Relaxed crystal structures

Na2MgSiS4 (C2), relaxed in r2SCAN+rVV10:
{"group": "C2", "cell": {"a": 8.525, "b": 8.418, "c": 6.466, "beta": 131.45}, "sites": [["Na", "2a", 0, 0, 0], ["Na", "2b", 0, 0.7538, 0.5], ["Mg", "2a", 0, 0.5388, 0], ["Si", "2b", 0, 0.3092, 0.5], ["S", "4c", 0.1904, 0.4495, 0.4671], ["S", "4c", 0.2077, 0.1911, 0.8909]]}

Na2S2O3 (Cm), relaxed in r2SCAN+rVV10:
{"group": "Cm", "cell": {"a": 7.821, "b": 8.225, "c": 5.866, "beta": 137.18}, "sites": [["Na", "4b", 0.936, 0.279, 0.368], ["S", "2a", -0.0316, 0, -0.1745], ["S", "2a", 0.088, 0, 0.2696], ["O", "2a", 0.6911, 0, 0.542], ["O", "4b", 0.0708, 0.1481, 0.8177]]}

Na3PO2S2 (Fmm2), relaxed in r2SCAN+rVV10:
{"group": "Fmm2", "cell": {"a": 8.279, "b": 8.881, "c": 7.708}, "sites": [["Na", "4a", 0, 0, 0], ["Na", "8b", 0.25, 0.25, 0.2281], ["P", "4a", 0, 0, 0.6156], ["O", "8d", 0.153, 0, 0.7275], ["S", "8c", 0, 0.1898, 0.4618]]}

Na3PO2S2 (Cm), relaxed in r2SCAN+rVV10:
{"group": "Cm", "cell": {"a": 7.887, "b": 8.781, "c": 5.626, "beta": 132.73}, "sites": [["Na", "2a", 0, 0, 0], ["Na", "4b", 0.0214, 0.2619, 0.6377], ["P", "2a", 0.6693, 0, 0.1757], ["O", "2a", 0.6657, 0, 0.9001], ["O", "2a", 0.9126, 0, 0.5133], ["S", "4b", 0.0005, 0.3071, 0.1325]]}

NaPOS2 (P21), relaxed in r2SCAN+rVV10:
{"group": "P2_1", "cell": {"a": 6.711, "b": 4.534, "c": 7.59, "beta": 114.73}, "sites": [["Na", "2a", 0.5423, 0.081, 0.2483], ["P", "2a", 1.0181, 0.5052, 0.1342], ["O", "2a", 1.0116, 0.1661, 0.0662], ["S", "2a", 0.3136, 0.584, 0.3353], ["S", "2a", 0.7548, 0.5729, 0.1809]]}

Na2P2O3S3 (P1), relaxed in r2SCAN+rVV10:
{"group": "P1", "cell": {"a": 6.107, "b": 4.443, "c": 7.563, "alpha": 90.51, "beta": 110.32, "gamma": 89.31}, "sites": [["Na", "1a", 0.52, 0.08, 0.19], ["Na", "1a", 0.2937, 0.5432, 0.6323], ["P", "1a", -0.0414, 0.504, 0.0001], ["P", "1a", 0.9374, 0.0022, 0.7351], ["O", "1a", -0.0048, 0.1645, -0.0598], ["O", "1a", 0.9929, 0.6622, 0.8179], ["O", "1a", 0.1244, 0.0672, 0.6577], ["S", "1a", 0.2231, 0.5918, 0.2308], ["S", "1a", 0.6093, 0.049, 0.5781], ["S", "1a", 0.6412, 0.5675, 0.0062]]}

Na2POS2 (C2/m), relaxed in r2SCAN+rVV10:
{"group": "C2/m", "cell": {"a": 6.108, "b": 10.999, "c": 7.405, "beta": 113.14}, "sites": [["Na", "4g", 0, 0.6474, 0], ["Na", "4h", 0, 0.8515, 0.5], ["P", "4i", 0.0594, 0, 0.1618], ["O", "4i", 0.8407, 0, 0.2166], ["S", "8j", 0.2575, 0.1522, 0.2504]]}

Na3PO2S2 (C2), relaxed in r2SCAN+rVV10:
{"group": "C2", "cell": {"a": 10.565, "b": 5.53, "c": 5.393, "beta": 112.68}, "sites": [["P", "2a", 0, 0, 0], ["O", "4c", 0.0833, 0.1535, 0.8811], ["S", "4c", 0.8651, 0.779, 0.7094], ["Na", "2b", 0, 0.3842, 0.5], ["Na", "4c", 0.2589, 0.3868, 0.1681]]}

Na3PO2S2 (Cm), relaxed in r2SCAN+rVV10:
{"group": "Cm", "cell": {"a": 6.025, "b": 10.912, "c": 5.14, "beta": 120.39}, "sites": [["Na", "2a", 0, 0, 0], ["Na", "4b", 0.1099, 0.3488, 0.2865], ["P", "2a", 0.3676, 0, 0.6862], ["O", "2a", 0.4083, 0, 0.4158], ["O", "2a", 0.6236, 0, 0.9847], ["S", "4b", 0.158, 0.1527, 0.6769]]}

Na3AsO2S2 (Cm), relaxed in r2SCAN+rVV10:
{"group": "Cm", "cell": {"a": 7.939, "b": 8.96, "c": 5.714, "beta": 132.34}, "sites": [["Na", "2a", 0, 0, 0], ["Na", "4b", 0.0202, 0.2611, 0.6435], ["As", "2a", 0.6612, 0, 0.1764], ["O", "2a", 0.6583, 0, 0.8772], ["O", "2a", 0.9298, 0, 0.5357], ["S", "4b", 0.4942, 0.2025, 0.138]]}

NaS2O3 (C2), relaxed in r2SCAN+rVV10:
{"group": "C2", "cell": {"a": 11.047, "b": 6.194, "c": 5.695, "beta": 95.87}, "sites": [["Na", "4c", 0.1458, 0.43, 0.7209], ["S", "4c", 0.0172, -0.0558, 0.1763], ["S", "4c", 0.1398, 0.212, 0.2457], ["O", "4c", 0.2081, 0.148, 0.4683], ["O", "4c", 0.0631, 0.401, 0.2695], ["O", "4c", 0.2145, 0.2218, 0.0496]]}
